Relaxed structures: Fm-3m DyH2(110) on Pnma YAlO3(100)

2 cells of DyH2(110) on 1 of YAlO3(100), with [001] along [001]; the film is strained by +0.7% and +0.0% in the plane and +0.1% along its normal. The learned potential PET-MAD placed the film on the substrate, for up to three pairs of terminations. DFT then relaxed up to 6 Å on each side of the interface, with the rest of the substrate held and the rest of the film rigid, and the same atoms of each slab alone.

The interface (14 Al, 14 Dy, 28 H, 42 O and 14 Y atoms), relaxed in r2SCAN+rVV10:
112
Lattice="5.168 0 0 0 7.3587 0 0 0 44.8" pbc="T T F"
O 3.519 0.122 6.822
O 3.518 3.56 6.82
O 0.43 1.84 7.542
Y 2.726 5.521 7.474
O 4.953 5.519 7.747
Al 5.046 0.093 7.823
Al 5.045 3.587 7.822
Y 2.62 1.843 7.901
O 1.501 3.975 8.78
O 1.502 7.061 8.781
O 4.131 0.306 9.379
O 4.129 3.371 9.377
Y 0.118 5.519 10.089
O 2.152 1.84 10.268
Al 2.581 0.017 10.379
Al 2.581 3.662 10.379
O 3.006 5.519 10.463
Y 5.117 1.84 10.707
O 1.078 4.005 11.502
O 1.078 7.032 11.502
O 3.65 0.322 11.961
O 3.65 3.357 11.961
Y 2.523 5.519 12.783
O 0.429 1.84 12.948
Al 0 0 13.059
Al 0 3.679 13.059
O 4.739 5.519 13.171
Y 2.645 1.84 13.336
O 1.518 4.001 14.157
O 1.518 7.037 14.157
O 4.102 0.322 14.616
O 4.102 3.357 14.616
Y 0.061 5.519 15.437
O 2.155 1.84 15.602
Al 2.584 0 15.713
Al 2.584 3.679 15.713
O 3.013 5.519 15.825
Y 5.107 1.84 15.99
O 1.066 4.001 16.811
O 1.066 7.037 16.811
O 3.65 0.322 17.27
O 3.65 3.357 17.27
Y 2.523 5.519 18.091
O 0.429 1.84 18.256
Al 0 0 18.367
Al 0 3.679 18.367
O 4.739 5.519 18.479
Y 2.645 1.84 18.644
O 1.537 3.999 19.452
O 1.537 7.039 19.452
O 4.116 0.314 19.948
O 4.116 3.365 19.948
Y 0.069 5.519 20.719
O 2.187 1.84 20.927
Al 2.602 3.686 21.04
Al 2.602 7.353 21.04
O 3.032 5.519 21.173
Y 5.11 1.84 21.32
O 1.065 3.981 22.046
O 1.065 7.058 22.047
O 3.652 0.311 22.684
O 3.652 3.369 22.684
Y 2.602 5.52 23.502
O 0.337 1.84 23.599
Al 0.113 3.753 23.57
Al 0.113 7.286 23.571
O 4.781 5.519 23.754
Y 2.574 1.84 24.087
O 1.587 3.846 24.651
O 1.587 7.194 24.651
H 2.723 1.841 26.378
H 0.258 1.842 26.707
H 2.772 5.521 26.718
H 0.237 5.521 26.805
Dy 1.47 3.73 26.853
Dy 1.47 7.311 26.853
Dy 4.094 1.842 28.499
Dy 4.072 5.521 28.533
H 0.151 0 28.589
H 2.829 0.014 28.55
H 0.151 3.683 28.589
H 2.829 3.67 28.55
Dy 1.501 0.01 30.371
H 0.185 1.842 30.356
H 2.805 1.842 30.372
Dy 1.501 3.674 30.371
H 0.21 5.522 30.389
H 2.785 5.522 30.398
H 0.209 0.003 32.201
H 2.793 0.003 32.201
Dy 4.085 1.842 32.201
H 0.209 3.682 32.201
H 2.793 3.682 32.201
Dy 4.085 5.522 32.201
Dy 1.502 0.001 34.025
H 0.193 1.843 34.038
H 2.809 1.843 34.039
Dy 1.502 3.68 34.025
H 0.193 5.523 34.038
H 2.809 5.522 34.039
Dy 4.086 1.836 35.924
H 0.193 3.676 35.872
H 2.811 3.678 35.869
Dy 4.086 5.515 35.924
H 0.193 7.355 35.872
H 2.811 7.357 35.869
Dy 1.505 3.673 37.531
Dy 1.505 7.352 37.531
H 0.276 1.838 37.843
H 2.732 1.834 37.838
H 0.276 5.517 37.843
H 2.732 5.513 37.838

The strained slab of Fm-3m DyH2(110) alone (14 Dy and 28 H atoms), relaxed in r2SCAN+rVV10:
42
Lattice="5.168 0 0 0 7.3587 0 0 0 25.6" pbc="T T F"
H 0.385 1.847 7.255
H 2.873 1.847 7.254
H 0.385 5.526 7.255
H 2.873 5.526 7.254
Dy 1.629 0.007 7.524
Dy 1.629 3.686 7.524
Dy 4.213 1.847 9.125
Dy 4.213 5.527 9.125
H 0.298 0.008 9.157
H 2.96 0.008 9.157
H 0.298 3.687 9.157
H 2.96 3.687 9.157
Dy 1.629 0.009 10.972
H 0.321 1.848 10.987
H 2.937 1.848 10.987
Dy 1.629 3.688 10.972
H 0.321 5.528 10.987
H 2.937 5.528 10.987
H 0.337 0.01 12.801
H 2.921 0.01 12.801
Dy 4.213 1.849 12.801
H 0.337 3.689 12.801
H 2.921 3.689 12.801
Dy 4.213 5.529 12.801
Dy 1.63 0.008 14.625
H 0.321 1.85 14.638
H 2.938 1.85 14.639
Dy 1.63 3.687 14.625
H 0.321 5.53 14.638
H 2.938 5.529 14.639
H 0.321 0.004 16.472
H 2.939 0.005 16.469
Dy 4.214 1.843 16.524
H 0.321 3.683 16.472
H 2.939 3.685 16.469
Dy 4.214 5.522 16.524
Dy 1.633 0 18.131
Dy 1.633 3.679 18.131
H 0.404 1.845 18.443
H 2.86 1.841 18.438
H 0.404 5.524 18.443
H 2.86 5.52 18.438
